Relaxed structures: Tl(0001) on Ti2N(101) (anti-rutile structure)

The metal film is strained to fit the substrate, and the learned potential PET-MAD placed it. DFT then relaxed the substrate's upper half and the film's two nearest planes, with the rest of the film rigid.

The strained film alone (32 Tl atoms), relaxed in r2SCAN+rVV10:
32
Lattice="-5.7764 0 0 0 -14.7748 0 0 0 30.499" pbc="T T F"
Tl -4.844 -13.763 16.709
Tl -1.915 -11.94 16.687
Tl -4.806 -10.083 16.686
Tl -1.939 -8.291 16.697
Tl -4.823 -6.436 16.673
Tl -1.934 -4.584 16.663
Tl -4.819 -2.701 16.657
Tl -1.936 -0.852 16.671
Tl -1.966 -2.711 19.348
Tl -1.946 -13.794 19.39
Tl -4.866 -11.932 19.388
Tl -1.976 -10.11 19.396
Tl -4.833 -8.246 19.374
Tl -1.982 -6.403 19.382
Tl -4.861 -4.56 19.35
Tl -4.86 -0.877 19.378
Tl -4.192 -13.79 22.044
Tl -1.304 -11.943 22.044
Tl -4.192 -10.096 22.044
Tl -1.304 -8.249 22.044
Tl -4.192 -6.403 22.044
Tl -1.304 -4.556 22.044
Tl -4.192 -2.709 22.044
Tl -1.304 -0.862 22.044
Tl -0.341 -13.79 24.802
Tl -3.23 -11.943 24.802
Tl -0.341 -10.096 24.802
Tl -3.23 -8.249 24.802
Tl -0.341 -6.403 24.802
Tl -3.23 -4.556 24.802
Tl -0.341 -2.709 24.802
Tl -3.23 -0.862 24.802

The substrate's slab alone (24 N and 48 Ti atoms), relaxed in r2SCAN+rVV10:
72
Lattice="-5.7764 0 0 0 -14.7748 0 0 0 30.499" pbc="T T F"
Ti -4.244 -11.367 5.503
Ti -1.361 -10.8 5.5
Ti -4.244 -6.443 5.503
Ti -1.361 -5.875 5.5
Ti -4.244 -1.518 5.503
Ti -1.361 -0.95 5.5
N -3.103 -14.718 5.941
N -0.214 -12.368 5.941
N -3.103 -9.793 5.941
N -0.214 -7.443 5.941
N -3.103 -4.868 5.941
N -0.214 -2.518 5.941
Ti -4.846 -13.869 6.745
Ti -1.957 -13.219 6.743
Ti -4.846 -8.944 6.745
Ti -1.957 -8.294 6.743
Ti -4.846 -4.019 6.745
Ti -1.957 -3.369 6.743
Ti -0.134 -11.336 7.863
Ti -3.022 -10.827 7.863
Ti -0.134 -6.412 7.863
Ti -3.022 -5.902 7.863
Ti -0.134 -1.486 7.863
Ti -3.022 -0.977 7.863
N -4.722 -14.768 8.602
N -1.834 -12.32 8.602
N -4.722 -9.843 8.602
N -1.834 -7.395 8.602
N -4.722 -4.918 8.602
N -1.834 -2.47 8.602
Ti -0.598 -13.774 9.362
Ti -3.486 -13.313 9.362
Ti -0.598 -8.849 9.362
Ti -3.486 -8.388 9.362
Ti -0.598 -3.924 9.362
Ti -3.486 -3.463 9.362
Ti -1.754 -11.331 10.425
Ti -4.642 -10.833 10.425
Ti -1.754 -6.406 10.425
Ti -4.642 -5.908 10.425
Ti -1.754 -1.481 10.425
Ti -4.642 -0.983 10.425
N -3.422 -12.307 11.173
N -0.534 -9.856 11.171
N -3.422 -7.383 11.173
N -0.534 -4.931 11.171
N -3.422 -2.458 11.173
N -0.534 -0.007 11.171
Ti -2.249 -13.817 11.903
Ti -5.137 -13.272 11.903
Ti -2.249 -8.892 11.903
Ti -5.137 -8.347 11.903
Ti -2.249 -3.967 11.903
Ti -5.137 -3.422 11.903
Ti -3.288 -11.422 13.038
Ti -0.4 -10.742 13.037
Ti -3.288 -6.497 13.038
Ti -0.4 -5.817 13.037
Ti -3.288 -1.572 13.038
Ti -0.4 -0.892 13.037
N -5.045 -12.254 13.834
N -2.157 -9.911 13.834
N -5.045 -7.329 13.834
N -2.157 -4.986 13.834
N -5.045 -2.404 13.834
N -2.157 -0.061 13.834
Ti -3.919 -13.844 14.258
Ti -1.034 -13.243 14.257
Ti -3.919 -8.919 14.258
Ti -1.034 -8.319 14.257
Ti -3.919 -3.994 14.258
Ti -1.034 -3.393 14.257

The strained film alone (32 Tl atoms), relaxed in r2SCAN+rVV10:
32
Lattice="-5.7764 0 0 0 -14.7748 0 0 0 30.499" pbc="T T F"
Tl -3.926 -13.543 16.77
Tl -1.037 -11.696 16.77
Tl -3.926 -9.849 16.77
Tl -1.038 -8.002 16.77
Tl -3.926 -6.156 16.77
Tl -1.037 -4.309 16.77
Tl -3.926 -2.462 16.77
Tl -1.037 -0.615 16.77
Tl -0.521 -13.541 19.453
Tl -3.409 -11.694 19.453
Tl -0.521 -9.847 19.453
Tl -3.409 -8 19.453
Tl -0.521 -6.153 19.453
Tl -3.409 -4.307 19.453
Tl -0.521 -2.46 19.453
Tl -3.409 -0.613 19.453
Tl -4.023 -13.54 22.063
Tl -1.135 -11.694 22.063
Tl -4.023 -9.847 22.063
Tl -1.135 -8 22.063
Tl -4.023 -6.153 22.063
Tl -1.135 -4.306 22.063
Tl -4.023 -2.459 22.063
Tl -1.135 -0.613 22.063
Tl -0.172 -13.54 24.822
Tl -3.061 -11.694 24.822
Tl -0.172 -9.847 24.822
Tl -3.061 -8 24.822
Tl -0.172 -6.153 24.822
Tl -3.061 -4.306 24.822
Tl -0.172 -2.459 24.822
Tl -3.061 -0.613 24.822
